Relaxed surfaces of Li2AgAl (F-43m)

Miller indices refer to the conventional cell with roughly a = 6.3 Å. A slab's termination, or an adsorbate's site, needn't be the most stable one. Unless it was free, the lattice is the bulk crystal's, which may come from another functional.

A (110) slab (4 Ag, 4 Al and 8 Li atoms), relaxed in r2SCAN:
16
Lattice="4.4348 0 0 0 6.2717 0 0 0 21.0521" pbc="T T F"
Li 2.217 1.681 7.173
Al 2.217 4.588 7.196
Li 0 6.151 7.181
Ag 0 3.294 7.412
Ag 2.217 6.243 9.297
Al 0 1.552 9.398
Li 2.217 3.14 9.441
Li 0 4.709 9.583
Li 2.217 1.573 11.469
Li 0 0.004 11.611
Al 2.217 4.688 11.654
Ag 0 3.107 11.755
Ag 2.217 0.158 13.64
Al 0 1.453 13.856
Li 2.217 3.015 13.871
Li 0 4.817 13.879

A (110) slab with H2O added as an adsorbate (8 Ag, 8 Al, 2 H, 16 Li and 1 O atoms), relaxed in r2SCAN with the first 16 atoms held:
35
Lattice="4.4348 6.2717 0 -4.4348 6.2717 0 0 0 21.0521" pbc="T T F"
Al -2.217 4.588 5.946
Al 2.217 4.588 5.946
Li 0 6.151 5.931
Li -2.217 7.953 5.923
Li 2.217 7.953 5.923
Li 0 12.423 5.931
Ag 0 3.294 6.162
Ag 0 9.565 6.162
Ag -2.217 6.243 8.047
Ag 2.217 6.243 8.047
Al 0 1.552 8.148
Al 0 7.824 8.148
Li -2.217 3.14 8.191
Li 2.217 3.14 8.191
Li 0 4.709 8.333
Li 0 10.98 8.333
Li -2.221 7.851 10.183
Li -4.427 6.281 10.341
Li 2.22 7.87 10.286
Al -2.224 4.674 10.409
Al 2.215 4.714 10.396
Li -0.017 6.265 10.419
Ag 0.008 3.106 10.518
Ag -0.014 9.362 10.472
Ag -2.218 6.503 12.34
Ag 2.191 6.42 12.429
Al -0.016 1.393 12.604
Al 0.012 7.766 12.632
Li -2.242 9.295 12.593
Li -0.012 11.067 12.562
Li -0.072 4.788 12.764
Li -2.157 3.086 12.887
O -1.295 4.246 14.317
H -1.68 5.1 14.586
H -0.961 3.799 15.106

A (110) slab with NH3 added as an adsorbate (8 Ag, 8 Al, 3 H, 16 Li and 1 N atoms), relaxed in r2SCAN with the first 16 atoms held:
36
Lattice="4.4348 6.2717 0 -4.4348 6.2717 0 0 0 21.0521" pbc="T T F"
Al -2.217 4.588 5.946
Al 2.217 4.588 5.946
Li 0 6.151 5.931
Li -2.217 7.953 5.923
Li 2.217 7.953 5.923
Li 0 12.423 5.931
Ag 0 3.294 6.162
Ag 0 9.565 6.162
Ag -2.217 6.243 8.047
Ag 2.217 6.243 8.047
Al 0 1.552 8.148
Al 0 7.824 8.148
Li -2.217 3.14 8.191
Li 2.217 3.14 8.191
Li 0 4.709 8.333
Li 0 10.98 8.333
Li 2.218 7.838 10.206
Li -2.217 7.878 10.308
Al -2.218 4.718 10.396
Al 2.218 4.656 10.429
Li 0.017 6.283 10.353
Li 4.418 6.285 10.355
Ag -0.017 3.091 10.48
Ag 0.017 9.362 10.479
Ag -2.216 6.42 12.435
Ag 2.22 6.467 12.371
Al 0.012 1.446 12.61
Li 0.003 4.807 12.554
Al -0.007 7.715 12.607
Li 2.22 9.292 12.611
Li -0.001 11.077 12.555
Li -2.212 9.347 13.031
N 2.254 4.007 14.873
H 2.272 5.024 14.905
H 1.437 3.708 15.398
H -1.371 9.949 15.392

A (110) slab (8 Ag, 8 Al and 16 Li atoms), relaxed in r2SCAN with the first 16 atoms held:
32
Lattice="4.4348 6.2717 0 -4.4348 6.2717 0 0 0 21.0521" pbc="T T F"
Al -2.217 4.588 5.946
Al 2.217 4.588 5.946
Li 0 6.151 5.931
Li -2.217 7.953 5.923
Li 2.217 7.953 5.923
Li 0 12.423 5.931
Ag 0 3.294 6.162
Ag 0 9.565 6.162
Ag -2.217 6.243 8.047
Ag 2.217 6.243 8.047
Al 0 1.552 8.148
Al 0 7.824 8.148
Li -2.217 3.14 8.191
Li 2.217 3.14 8.191
Li 0 4.709 8.333
Li 0 10.98 8.333
Li -2.217 7.845 10.227
Li 2.218 7.847 10.226
Li 0 0.014 10.377
Al -2.217 4.694 10.401
Al 2.218 4.695 10.402
Li 0.001 6.285 10.377
Ag 0.001 3.099 10.493
Ag -0.001 9.371 10.493
Ag -2.217 6.441 12.392
Ag 2.218 6.443 12.391
Al 0.001 1.455 12.625
Li 0.001 4.816 12.632
Al 0 7.727 12.625
Li -2.217 9.296 12.639
Li 2.218 9.298 12.639
Li 0 11.088 12.632
